Relaxed crystal structures

CaGe2O5 (P-1), relaxed in PBE:
{"group": "P-1", "cell": {"a": 5.519, "b": 5.595, "c": 6.985, "alpha": 104.94, "beta": 102.74, "gamma": 106.41}, "sites": [["Ca", "2i", 0.3349, 0.6782, 0.2371], ["Ge", "1a", 0, 0, 0], ["Ge", "1b", 0, 0, 0.5], ["Ge", "2i", 0.3129, 0.6819, 0.7451], ["O", "2i", 0.0706, 0.9297, 0.2475], ["O", "2i", 0.0851, 0.6863, 0.8896], ["O", "2i", 0.2587, 0.3587, 0.581], ["O", "2i", 0.3029, 0.8901, 0.5923], ["O", "2i", 0.373, 0.2404, 0.0682]]}

CaZrGeO5 (P-1), relaxed in PBE:
{"group": "P-1", "cell": {"a": 5.639, "b": 5.838, "c": 7.548, "alpha": 104.48, "beta": 102.18, "gamma": 106.94}, "sites": [["Ca", "2i", 0.3435, 0.6824, 0.2074], ["Zr", "1a", 0, 0, 0], ["Zr", "1b", 0, 0, 0.5], ["Ge", "2i", 0.3154, 0.6743, 0.7513], ["O", "2i", 0.1011, 0.9319, 0.2514], ["O", "2i", 0.0769, 0.6645, 0.8757], ["O", "2i", 0.2823, 0.3719, 0.6055], ["O", "2i", 0.3099, 0.8892, 0.6235], ["O", "2i", 0.3932, 0.2462, 0.058]]}

Hf2GeO6 (P-1), relaxed in PBE:
{"group": "P-1", "cell": {"a": 5.151, "b": 6.57, "c": 7.801, "alpha": 65.3, "beta": 84.14, "gamma": 59.44}, "sites": [["Ge", "2i", 0.9074, 0.7799, 0.9298], ["Hf", "2i", 0.24, 0.1403, 0.6309], ["Hf", "2i", 0.5039, 0.5069, 0.2716], ["O", "2i", 0.0365, 0.7652, 0.1427], ["O", "2i", 0.5614, 0.0992, 0.8016], ["O", "2i", 0.119, 0.8531, 0.7325], ["O", "2i", 0.7271, 0.58, 1.022], ["O", "2i", 0.786, 0.438, 0.4855], ["O", "2i", 0.3919, 0.2202, 0.3713]]}

Hf2SiO6 (P-1), no spin, relaxed in PBE:
{"group": "P-1", "cell": {"a": 5.015, "b": 6.813, "c": 7.648, "alpha": 63.31, "beta": 82.84, "gamma": 59.83}, "sites": [["Si", "2i", 0.8575, 0.8125, 0.931], ["Hf", "2i", 0.2381, 0.1043, 0.6463], ["Hf", "2i", 0.51, 0.516, 0.2644], ["O", "2i", 0.0215, 0.769, 0.1305], ["O", "2i", 0.5603, 0.1055, 0.7965], ["O", "2i", 0.1047, 0.8189, 0.7633], ["O", "2i", 0.6874, 0.6422, 0.9928], ["O", "2i", 0.8012, 0.3957, 0.4997], ["O", "2i", 0.4206, 0.2214, 0.3928]]}

Hf2GeO6 (C2/c), relaxed in PBE:
{"group": "C2/c", "cell": {"a": 15.467, "b": 5.264, "c": 5.297, "beta": 105.03}, "sites": [["Ge", "4e", 0, 0.3434, 0.25], ["Hf", "8f", 0.1748, 0.806, 0.1905], ["O", "8f", 0.1002, 0.112, 0.2891], ["O", "8f", 0.0631, 0.6012, 0.119], ["O", "8f", 0.2352, 0.5095, 0.4788]]}

GeTa2O6 (C2/c), relaxed in PBE:
{"group": "C2/c", "cell": {"a": 17.075, "b": 4.911, "c": 5.598, "beta": 91.23}, "sites": [["Ge", "4e", 0, 0.1839, 0.25], ["Ta", "8f", 0.3312, 0.2534, 0.3361], ["O", "8f", 0.4308, 0.4175, 0.399], ["O", "8f", 0.3573, 0.0383, 0.0735], ["O", "8f", 0.2183, 0.0601, 0.3517]]}
